Relaxed structures from a DFT study of the reaction BH3(g) → BH2* + H* (dissociative adsorption; BH2 goes to the As atom and H to the Si atom) at the two atoms of one dimer (bare Si and bare As) on clean Si(001)-2×1

They can include metastable forms and reference structures, such as a clean host or a free molecule. Learned potentials proposed many of the starting structures, and made any amorphous part.

A slab (AsBH35Si111, net moment 1 μB), relaxed in r2SCAN+rVV10 with the first 64 atoms held:
148
Lattice="15.3748 0 0 0 15.3748 0 0 0 25" pbc="T T F"
H 1.922 0.789 6
H 5.766 0.789 6
H 9.609 0.789 6
H 13.453 0.789 6
H 1.922 3.055 6
H 5.766 3.055 6
H 9.609 3.055 6
H 13.453 3.055 6
H 1.922 4.633 6
H 5.766 4.633 6
H 9.609 4.633 6
H 13.453 4.633 6
H 1.922 6.899 6
H 5.766 6.899 6
H 9.609 6.899 6
H 13.453 6.899 6
H 1.922 8.476 6
H 5.766 8.476 6
H 9.609 8.476 6
H 13.453 8.476 6
H 1.922 10.742 6
H 5.766 10.742 6
H 9.609 10.742 6
H 13.453 10.742 6
H 1.922 12.32 6
H 5.766 12.32 6
H 9.609 12.32 6
H 13.453 12.32 6
H 1.922 14.586 6
H 5.766 14.586 6
H 9.609 14.586 6
H 13.453 14.586 6
Si 1.922 1.922 6.968
Si 5.766 1.922 6.968
Si 9.609 1.922 6.968
Si 13.453 1.922 6.968
Si 1.922 5.766 6.968
Si 5.766 5.766 6.968
Si 9.609 5.766 6.968
Si 13.453 5.766 6.968
Si 1.922 9.609 6.968
Si 5.766 9.609 6.968
Si 9.609 9.609 6.968
Si 13.453 9.609 6.968
Si 1.922 13.453 6.968
Si 5.766 13.453 6.968
Si 9.609 13.453 6.968
Si 13.453 13.453 6.968
Si 0 1.922 8.327
Si 3.844 1.922 8.327
Si 7.687 1.922 8.327
Si 11.531 1.922 8.327
Si 0 5.766 8.327
Si 3.844 5.766 8.327
Si 7.687 5.766 8.327
Si 11.531 5.766 8.327
Si 0 9.609 8.327
Si 3.844 9.609 8.327
Si 7.687 9.609 8.327
Si 11.531 9.609 8.327
Si 0 13.453 8.327
Si 3.844 13.453 8.327
Si 7.687 13.453 8.327
Si 11.531 13.453 8.327
Si 3.863 0 9.689
Si 7.635 0 9.694
Si 11.544 0 9.693
Si 15.316 0 9.684
Si 3.897 3.843 9.681
Si 7.662 3.841 9.679
Si 11.585 3.843 9.685
Si 15.356 3.844 9.685
Si 3.86 7.687 9.684
Si 7.634 7.687 9.679
Si 11.567 7.687 9.671
Si 15.322 7.688 9.682
Si 3.896 11.532 9.681
Si 7.661 11.534 9.679
Si 11.586 11.531 9.684
Si 15.356 11.53 9.685
Si 1.895 0 10.948
Si 1.946 3.842 10.947
Si 9.622 3.826 10.94
Si 1.897 7.688 10.949
Si 9.603 7.687 10.919
Si 1.946 11.533 10.948
Si 9.622 11.548 10.938
Si 9.584 0 10.975
Si 5.743 0.001 11.148
Si 13.428 0.001 11.141
Si 5.786 3.832 11.134
Si 13.476 3.838 11.14
Si 5.746 7.688 11.133
Si 13.433 7.688 11.138
Si 5.786 11.543 11.134
Si 13.476 11.537 11.14
Si 9.618 5.762 12.218
Si 9.618 9.612 12.217
Si 1.927 1.921 12.273
Si 9.618 1.927 12.3
Si 1.919 5.764 12.27
Si 1.919 9.611 12.271
Si 9.619 13.447 12.299
Si 1.926 13.453 12.274
Si 5.739 5.761 12.528
Si 13.461 5.766 12.545
Si 5.738 9.614 12.528
Si 13.462 9.61 12.546
Si 5.765 1.923 12.558
Si 13.461 1.919 12.552
Si 5.764 13.452 12.558
Si 13.461 13.456 12.551
Si 11.39 5.591 13.73
Si 7.8 5.74 13.726
Si 7.8 9.634 13.725
Si 11.39 9.784 13.73
Si 0.112 1.814 13.803
Si 7.792 1.811 13.817
Si 3.738 2.028 13.807
Si 11.442 2.025 13.811
Si 3.729 5.654 13.809
Si 0.108 5.867 13.807
Si 0.109 9.507 13.807
Si 3.728 9.722 13.809
Si 3.738 13.348 13.808
Si 11.442 13.349 13.811
Si 0.111 13.561 13.803
Si 7.791 13.563 13.817
Si 2.86 0.001 14.54
Si 0.989 3.839 14.54
Si 2.857 7.688 14.532
Si 0.988 11.536 14.54
Si 10.578 0 14.566
Si 8.722 3.788 14.578
Si 8.725 11.587 14.573
Si 8.452 7.688 14.876
As 10.92 7.688 14.864
Si 8.346 -0.001 15.247
Si 0.635 0 15.259
Si 3.213 3.841 15.269
Si 10.951 3.85 15.28
Si 0.633 7.687 15.26
Si 3.212 11.537 15.27
Si 10.952 11.526 15.281
H 8.154 7.688 16.35
B 10.414 7.691 16.792
H 10.281 6.639 17.328
H 10.279 8.745 17.323
